Relaxed point defects in GeTe2 (I-42d)

Each is one defect in a periodic cell, named by the atoms that it adds and removes. Nearby atoms may have rearranged, and its site needn't be the most stable one. Unless it was free, the lattice is the bulk crystal's, which may come from another functional.

One Te vacancy (Ge16Te31, charge +2), loosely relaxed in r2SCAN:
47
Lattice="-12.9183 0 0 0 -12.9183 0 -6.4592 -6.4592 10.3636" pbc="T T T"
Ge -12.881 -6.504 0.108
Ge -6.439 -6.501 0.055
Te -1.655 -1.692 1.029
Te -11.275 -4.792 1.195
Te -4.812 -11.28 1.295
Te -8.005 -8.155 1.341
Te -4.867 -4.816 1.252
Te -8.013 -1.497 1.314
Te -1.605 -7.944 1.59
Ge -12.961 -3.245 2.405
Ge -6.444 -3.193 2.531
Ge -6.429 -9.758 2.645
Te -10.861 -8.252 3.65
Te -11.427 -14.514 3.708
Te -4.812 -14.525 3.804
Ge -13.38 -8.764 3.776
Te -14.58 -4.768 3.772
Te -8.129 -4.73 3.785
Te -7.981 -11.376 3.977
Te -4.812 -8.227 3.981
Te -14.311 -11.178 4.101
Ge -9.821 -3.176 5.025
Ge -3.193 -16.067 5.097
Ge -3.337 -9.906 5.294
Ge -9.548 -9.833 5.336
Te -11.418 -4.815 6.279
Te -8.194 -14.661 6.449
Te -14.599 -14.4 6.397
Te -14.545 -8.21 6.413
Te -4.76 -4.795 6.381
Te -11.24 -11.327 6.592
Te -8.066 -7.929 6.598
Te -4.927 -11.363 6.668
Ge -16.015 -6.298 7.665
Ge -9.814 -6.241 7.675
Ge -9.689 -13.028 7.815
Ge -16.241 -13.03 7.874
Te -7.89 -17.877 8.881
Te -14.445 -17.664 9.012
Te -11.307 -7.904 8.994
Te -11.31 -14.565 9.119
Te -8.079 -11.479 9.114
Te -17.85 -14.64 9.151
Te -14.605 -11.453 9.157
Ge -6.937 -7.36 9.226
Te -17.333 -7.893 9.321
Ge -12.897 -19.281 10.347

One Te vacancy (Ge16Te31, charge -2), relaxed in r2SCAN:
47
Lattice="-12.9183 0 0 0 -12.9183 0 -6.4592 -6.4592 10.3636" pbc="T T T"
Ge -6.515 -12.901 0.009
Ge -6.486 -6.478 0.014
Ge -0.019 -6.467 0.032
Ge -12.496 -12.691 0.236
Te -1.419 -1.547 1.13
Te -11.304 -4.808 1.205
Te -4.946 -11.283 1.301
Te -8.069 -8.048 1.35
Te -4.925 -4.837 1.29
Te -8.061 -1.622 1.323
Te -1.474 -7.989 1.507
Ge -12.646 -9.898 2.242
Ge -12.948 -3.238 2.479
Ge -6.53 -9.711 2.634
Ge -6.483 -3.227 2.62
Te -14.534 -11.22 3.66
Te -14.553 -4.835 3.782
Te -11.374 -14.624 3.901
Te -4.832 -14.567 3.861
Te -8.214 -11.243 3.881
Te -11.41 -8.136 3.905
Te -8.09 -4.797 3.933
Te -4.913 -8.172 3.965
Ge -16.074 -9.754 5.109
Ge -16.097 -3.232 5.126
Ge -9.728 -16.142 5.217
Ge -9.75 -9.583 5.2
Te -14.52 -8.044 6.323
Te -14.539 -14.516 6.435
Te -8.16 -14.51 6.484
Te -11.287 -11.286 6.475
Te -4.765 -11.324 6.472
Te -11.23 -4.885 6.536
Te -4.732 -4.843 6.452
Te -8.117 -8.107 6.596
Ge -16.152 -6.58 7.715
Ge -16.17 -12.988 7.754
Ge -9.724 -12.887 7.796
Ge -9.611 -6.406 7.898
Te -17.883 -8.043 8.869
Te -17.851 -14.532 9.017
Te -14.677 -17.857 9.118
Te -11.3 -14.498 9.102
Te -14.593 -11.396 9.089
Te -8.081 -11.339 9.087
Te -11.342 -7.988 9.073
Te -8.034 -17.827 9.269

One Te vacancy (Ge16Te31, charge +1, atomic moments summing to 0.6 μB), loosely relaxed in r2SCAN:
47
Lattice="-12.9183 0 0 0 -12.9183 0 -6.4592 -6.4592 10.3636" pbc="T T T"
Ge -12.902 -6.488 0.034
Ge -6.388 -6.492 0.038
Ge -6.462 -12.784 0.05
Te -11.328 -4.763 1.149
Te -1.765 -1.71 1.098
Te -4.835 -4.798 1.248
Te -4.779 -11.295 1.349
Te -7.946 -8.151 1.319
Te -8.009 -1.519 1.347
Te -1.506 -8.043 1.482
Ge -13.025 -3.263 2.408
Ge -6.443 -3.221 2.551
Ge -6.372 -9.724 2.682
Te -10.757 -8.31 3.543
Te -11.453 -14.541 3.687
Ge -13.338 -8.729 3.774
Te -14.582 -4.829 3.8
Te -8.145 -4.771 3.769
Te -4.812 -14.588 3.867
Te -14.398 -11.142 3.947
Te -7.89 -11.366 4.025
Te -4.814 -8.163 4.04
Ge -9.834 -3.202 4.996
Ge -16.109 -3.218 5.162
Ge -16.159 -9.812 5.3
Ge -9.53 -9.816 5.295
Te -11.432 -4.837 6.254
Te -8.213 -14.636 6.377
Te -14.555 -14.467 6.407
Te -14.489 -8.051 6.396
Te -11.257 -11.302 6.512
Te -4.773 -4.816 6.492
Te -4.821 -11.328 6.645
Te -8.095 -7.923 6.644
Ge -9.709 -13.002 7.748
Ge -9.847 -6.235 7.695
Ge -16.178 -13.035 7.835
Ge -16.049 -6.356 7.777
Te -7.949 -17.882 8.954
Te -8.092 -11.451 9.034
Te -11.363 -7.871 9.019
Te -17.846 -14.598 9.078
Te -11.288 -14.555 9.073
Te -14.565 -11.456 9.142
Te -14.547 -17.654 9.156
Te -17.443 -7.959 9.345
Ge -7.028 -7.377 9.294

One Ge vacancy (Ge15Te32, charge -4), loosely relaxed in r2SCAN:
47
Lattice="-12.9183 0 0 0 -12.9183 0 -6.4592 -6.4592 10.3636" pbc="T T T"
Ge -12.908 -6.538 0.048
Ge -6.494 -6.439 0.036
Te -11.823 -11.383 0.91
Te -4.427 -11.193 0.888
Te -1.322 -1.698 0.969
Te -11.301 -4.938 1.298
Te -4.885 -4.793 1.267
Te -7.83 -1.342 1.348
Te -7.98 -8.07 1.379
Te -1.611 -7.926 1.516
Ge -6.377 -9.931 2.414
Ge -13.055 -3.355 2.44
Ge -12.778 -9.645 2.524
Ge -6.401 -3.133 2.59
Te -11.378 -14.651 3.721
Te -8.289 -11.257 3.726
Te -14.482 -11.207 3.821
Te -8.039 -4.71 3.848
Te -4.715 -14.578 3.892
Te -4.972 -8.265 3.932
Te -14.564 -4.909 3.949
Te -11.351 -7.996 4.069
Ge -9.747 -16.093 5.134
Ge -16.132 -9.733 5.174
Ge -9.645 -9.586 5.157
Ge -16.097 -3.283 5.259
Te -11.293 -4.821 6.394
Te -8.13 -14.58 6.503
Te -14.562 -14.468 6.496
Te -4.836 -11.295 6.526
Te -11.211 -11.242 6.498
Te -14.6 -8.111 6.451
Te -8.052 -7.985 6.473
Te -4.718 -4.845 6.666
Ge -16.246 -12.972 7.823
Ge -9.657 -12.886 7.767
Ge -9.728 -6.439 7.789
Ge -16.186 -6.622 8.014
Te -11.439 -8.169 8.764
Te -14.408 -17.83 9.016
Te -17.791 -14.647 9.116
Te -11.298 -14.433 9.068
Te -14.612 -11.361 9.111
Te -8.032 -11.359 9.114
Te -18.076 -7.569 9.483
Te -8.315 -18.208 9.6
Ge -12.646 -6.406 10.205

One interstitial Ge atom (Ge17Te32, charge +2), loosely relaxed in r2SCAN:
49
Lattice="-12.9183 0 0 0 -12.9183 0 -6.4592 -6.4592 10.3636" pbc="T T T"
Te -1.637 -7.914 1.12
Te -11.526 -11.322 1.237
Te -4.814 -11.279 1.224
Ge -2.346 -4.698 1.219
Te -8 -8.094 1.267
Te -11.349 -4.784 1.299
Te -7.976 -1.585 1.279
Te -1.656 -1.72 1.479
Te -5.036 -5.077 1.695
Ge -6.447 -9.757 2.548
Ge -13.026 -9.601 2.529
Ge -6.464 -3.053 2.741
Ge -12.824 -3.193 2.757
Te -8.154 -11.316 3.745
Te -11.309 -8.082 3.746
Te -14.574 -11.207 3.836
Te -4.91 -8.182 3.944
Te -8.016 -4.745 3.942
Te -11.224 -14.499 3.964
Te -4.751 -14.488 3.981
Te -14.452 -4.779 4.121
Ge -9.698 -9.672 5.029
Ge -3.261 -9.702 5.221
Ge -9.668 -16.138 5.255
Ge -16.161 -16.11 5.351
Te -8.138 -8.01 6.285
Te -11.29 -11.215 6.392
Te -14.471 -14.514 6.5
Te -8.083 -14.498 6.495
Te -4.768 -11.373 6.518
Te -14.61 -8.08 6.498
Te -11.298 -4.794 6.53
Te -4.852 -4.826 6.564
Ge -9.697 -12.824 7.633
Ge -9.753 -6.54 7.69
Ge -16.032 -12.894 7.8
Ge -16.192 -6.481 7.813
Te -7.891 -11.265 8.754
Te -11.195 -14.42 9.024
Te -11.361 -8.112 8.995
Te -8.155 -17.927 9.051
Te -14.555 -17.839 9.092
Te -17.643 -14.505 9.066
Te -14.479 -11.274 9.125
Te -17.778 -8.102 9.099
Ge -19.267 -12.879 10.23
Ge -12.914 -12.97 10.295
Ge -6.563 -6.575 10.327
Ge -12.853 -6.448 10.322

One interstitial Ge atom (Ge17Te32, charge +1, atomic moments summing to 0.5 μB), relaxed in r2SCAN:
49
Lattice="-12.9183 0 0 0 -12.9183 0 -6.4592 -6.4592 10.3636" pbc="T T T"
Ge -12.922 -0.058 0.046
Te -4.846 -11.294 1.181
Te -11.343 -11.209 1.164
Te -8.071 -8.153 1.247
Te -8.034 -1.573 1.247
Te -1.616 -7.84 1.306
Te -11.265 -4.792 1.349
Ge -2.478 -4.671 1.274
Te -1.684 -1.799 1.321
Te -5.142 -5.087 1.724
Ge -6.459 -9.764 2.524
Ge -12.935 -9.623 2.488
Ge -12.839 -3.186 2.683
Ge -6.54 -3.043 2.737
Te -14.495 -11.272 3.775
Te -8.099 -11.32 3.806
Te -11.299 -8.096 3.822
Te -4.86 -8.204 3.874
Te -11.307 -14.471 3.971
Te -4.8 -14.477 3.953
Te -8.107 -4.706 3.954
Te -14.462 -4.763 4.098
Ge -3.2 -9.756 5.123
Ge -9.66 -9.671 5.072
Ge -16.184 -16.095 5.303
Ge -9.748 -16.103 5.276
Te -11.24 -11.262 6.397
Te -14.583 -8.095 6.391
Te -8.094 -8.03 6.353
Te -14.531 -14.483 6.492
Te -8.108 -14.538 6.534
Te -4.762 -11.333 6.476
Te -4.835 -4.828 6.55
Te -11.299 -4.836 6.558
Ge -9.664 -12.836 7.712
Ge -16.172 -6.528 7.746
Ge -9.685 -6.504 7.743
Ge -16.092 -12.881 7.805
Te -7.872 -11.27 8.815
Te -14.551 -17.862 9.019
Te -11.325 -8.107 8.99
Te -8.078 -17.881 9.078
Te -17.684 -14.488 9.092
Te -11.194 -14.423 9.089
Te -14.506 -11.281 9.115
Te -17.779 -8.079 9.06
Ge -12.983 -13.003 10.306
Ge -19.267 -12.855 10.333
Ge -12.879 -6.473 10.288

One Te vacancy (Ge16Te31, charge -2), relaxed in r2SCAN+rVV10:
47
Lattice="-12.2938 0 0 0 -12.2938 0 -6.1469 -6.1469 10.7469" pbc="T T T"
Ge -6.163 -6.19 0.001
Ge -0.032 -6.151 0.029
Ge -11.822 -12.042 0.269
Te -10.643 -4.558 1.241
Te -1.431 -1.426 1.232
Te -4.55 -10.673 1.28
Te -4.572 -4.614 1.334
Te -7.789 -7.644 1.409
Te -7.719 -1.491 1.357
Te -1.504 -7.577 1.581
Ge -12.01 -9.454 2.355
Ge -12.343 -3.128 2.593
Ge -6.233 -9.292 2.704
Ge -6.15 -3.068 2.702
Te -13.833 -10.802 3.847
Te -4.579 -13.732 3.977
Te -7.902 -10.832 3.963
Te -10.852 -7.626 3.987
Te -13.888 -4.744 3.955
Te -7.737 -4.646 4.031
Te -10.919 -13.813 4.072
Te -4.715 -7.715 4.118
Ge -15.295 -15.331 5.32
Ge -15.326 -9.318 5.341
Ge -9.262 -15.328 5.396
Ge -9.263 -9.087 5.36
Te -13.723 -7.693 6.602
Te -13.715 -13.769 6.699
Te -7.631 -13.822 6.727
Te -4.685 -10.819 6.735
Te -10.835 -10.734 6.681
Te -4.593 -4.573 6.699
Te -7.552 -7.736 6.808
Te -10.758 -4.684 6.767
Ge -15.356 -6.245 8.004
Ge -15.422 -12.399 8.078
Ge -9.236 -12.246 8.062
Ge -9.092 -6.123 8.166
Te -17.054 -7.718 9.196
Te -17.055 -13.984 9.37
Te -10.715 -13.909 9.416
Te -7.707 -10.659 9.443
Te -10.79 -7.737 9.351
Te -13.984 -16.874 9.478
Te -13.947 -10.761 9.476
Te -7.695 -16.859 9.679
Ge -12.284 -18.408 10.71

One interstitial Ge atom (Ge17Te32, charge +2), relaxed in r2SCAN+rVV10:
49
Lattice="-12.2938 0 0 0 -12.2938 0 -6.1469 -6.1469 10.7469" pbc="T T T"
Ge -12.303 -0.065 0.088
Te -4.723 -4.365 0.966
Te -1.678 -7.645 1.188
Te -4.49 -10.739 1.297
Te -10.787 -10.632 1.336
Te -7.724 -1.48 1.276
Te -7.765 -7.687 1.386
Te -10.74 -4.621 1.405
Ge -2.065 -4.803 1.534
Te -1.625 -1.53 1.561
Ge -6.147 -9.276 2.652
Ge -6.191 -2.998 2.7
Ge -12.385 -9.17 2.779
Ge -12.207 -3.007 2.885
Te -4.57 -7.656 3.932
Te -7.682 -4.706 3.929
Te -4.551 -13.804 4.02
Te -10.572 -13.674 4.034
Te -7.743 -10.852 3.965
Te -10.761 -7.584 4.045
Te -13.864 -10.84 4.082
Te -13.66 -4.728 4.361
Ge -9.062 -15.323 5.357
Ge -9.199 -9.218 5.359
Ge -3.122 -9.221 5.407
Ge -3.157 -3.137 5.481
Te -13.796 -13.787 6.608
Te -7.539 -7.656 6.617
Te -7.468 -13.79 6.719
Te -4.769 -10.737 6.73
Te -13.816 -7.664 6.748
Te -10.698 -4.502 6.726
Te -10.807 -10.701 6.766
Te -4.785 -4.624 6.832
Ge -9.228 -12.359 7.978
Ge -15.404 -12.285 8.002
Ge -9.145 -6.141 8
Ge -15.441 -6.168 8.14
Te -10.776 -7.709 9.24
Te -10.77 -13.998 9.302
Te -7.623 -10.759 9.312
Te -13.904 -16.83 9.45
Te -16.771 -14.024 9.369
Te -13.884 -10.726 9.409
Te -7.666 -16.9 9.472
Te -16.899 -7.824 9.518
Ge -18.3 -12.389 10.63
Ge -12.356 -12.445 10.63
Ge -12.243 -6.111 10.678

Te in place of one Ge atom (Ge15Te33, charge +2), loosely relaxed in r2SCAN+rVV10:
48
Lattice="-12.2938 0 0 0 -12.2938 0 -6.1469 -6.1469 10.7469" pbc="T T T"
Te -12.203 -12.349 0.143
Te -7.747 -7.716 1.135
Te -4.489 -4.644 1.203
Te -1.418 -7.891 1.254
Te -10.882 -4.39 1.34
Te -7.748 -1.503 1.343
Te -4.522 -10.753 1.353
Te -2.186 -1.556 1.829
Te -10.038 -10.683 1.862
Ge -6.126 -3.142 2.538
Ge -6.15 -9.148 2.582
Ge -11.996 -9.083 2.797
Ge -12.62 -3.197 2.869
Te -4.273 -13.951 3.832
Te -13.705 -10.739 3.91
Te -8.006 -10.631 3.908
Te -4.642 -7.594 4.017
Te -7.611 -4.698 3.972
Te -10.935 -13.87 4.056
Te -10.792 -7.261 4.152
Te -13.81 -5.002 4.278
Ge -15.314 -9.203 5.283
Ge -9.192 -3.076 5.283
Ge -9.396 -8.971 5.475
Ge -15.264 -3.285 5.519
Te -7.553 -13.778 6.539
Te -13.751 -13.78 6.64
Te -13.717 -7.68 6.647
Te -10.875 -10.717 6.7
Te -10.733 -4.585 6.746
Te -4.642 -10.596 6.803
Te -7.573 -7.708 6.761
Te -4.751 -4.591 6.845
Ge -9.153 -12.231 7.937
Ge -15.409 -6.266 8.015
Ge -15.388 -12.339 8.051
Ge -9.21 -6.179 8.096
Te -17.037 -7.969 9.118
Te -10.651 -13.889 9.269
Te -7.631 -10.665 9.345
Te -13.994 -16.899 9.406
Te -7.736 -16.826 9.439
Te -16.968 -13.913 9.379
Te -13.918 -10.715 9.439
Te -10.836 -7.753 9.362
Ge -12.244 -12.315 10.623
Ge -12.308 -18.39 10.72
Ge -6.143 -12.27 10.734
